Relaxed structures: R-3m KErS2(0001) on Fm-3m SrF2(111)

2 cells of KErS2(0001) on 2 of SrF2(111), with [11-20] along [10-1]; the film is strained by +2.6% and +2.6% in the plane and −1.8% along its normal. The learned potential PET-MAD placed the film on the substrate, for up to three pairs of terminations. DFT then relaxed up to 6 Å on each side of the interface, with the rest of the substrate held and the rest of the film rigid, and the same atoms of each slab alone.

The interface (6 Er, 24 F, 6 K, 12 S and 12 Sr atoms), relaxed in r2SCAN+rVV10:
60
Lattice="4.0827 0 0 0 7.0715 0 0 0 53.76" pbc="T T F"
F 0.004 0.002 6.5
F 2.046 3.538 6.5
Sr 2.043 1.178 7.316
Sr 0.002 4.714 7.316
F 0.004 2.357 8.154
F 2.045 5.893 8.154
F 2.043 1.18 9.792
F 0.001 4.716 9.792
Sr 4.081 2.357 10.632
Sr 2.039 5.893 10.632
F 0 0 11.469
F 2.041 3.536 11.469
F 0 2.357 13.135
F 2.041 5.893 13.135
Sr 0 0 13.969
Sr 2.041 3.536 13.969
F 2.041 1.179 14.802
F 0 4.714 14.802
F 0 0 16.469
F 2.041 3.536 16.469
Sr 2.041 1.179 17.302
Sr 0 4.714 17.302
F 0 2.357 18.136
F 2.041 5.893 18.136
F 2.041 1.179 19.802
F 0 4.714 19.802
Sr 0 2.378 20.647
Sr 2.041 5.87 20.635
F 0 0.01 21.429
F 2.041 3.521 21.513
F 0 2.411 23.147
F 2.041 5.846 23.116
Sr 0 0.042 23.837
Sr 2.041 3.483 24.106
F 2.041 1.089 24.63
F 0 4.838 24.787
K 2.041 6.028 26.353
S 2.041 3.615 28.029
S 0 0.128 28.088
Er 2.041 1.315 29.488
Er 0 4.785 29.495
S 0 2.462 30.931
S 2.041 5.992 30.906
K 0 0.102 33.065
K 2.041 3.638 33.065
S 2.04 1.281 35.206
S 4.082 4.817 35.206
Er 0 2.458 36.631
Er 2.041 5.994 36.631
S 0 0.102 38.057
S 2.041 3.638 38.057
K 2.041 1.28 40.196
K 0 4.816 40.196
S 4.081 2.479 42.316
S 2.039 5.974 42.316
Er 4.079 0.126 43.755
Er 2.039 3.617 43.809
S 2.042 1.27 45.218
S 4.082 4.828 45.264
K 2.041 6.027 47.083

The strained slab of R-3m KErS2(0001) alone (6 Er, 6 K and 12 S atoms), relaxed in r2SCAN+rVV10:
24
Lattice="4.0827 0 0 0 7.0715 0 0 0 34.56" pbc="T T F"
K 2.042 5.947 6.903
S 0.001 0.071 8.694
S 2.042 3.624 8.73
Er 2.042 1.288 10.116
Er 0.001 4.768 10.164
S 0 2.419 11.568
S 2.042 5.992 11.568
K 0 0.08 13.713
K 2.042 3.615 13.713
S 2.041 1.259 15.854
S 4.082 4.795 15.854
Er 0 2.436 17.279
Er 2.042 5.972 17.279
S 0 0.08 18.705
S 2.042 3.616 18.705
K 2.042 1.258 20.844
K 0 4.794 20.844
S 4.081 2.457 22.964
S 2.039 5.952 22.964
Er 4.08 0.104 24.403
Er 2.039 3.595 24.457
S 2.042 1.248 25.866
S 4.082 4.806 25.912
K 2.041 6.004 27.731
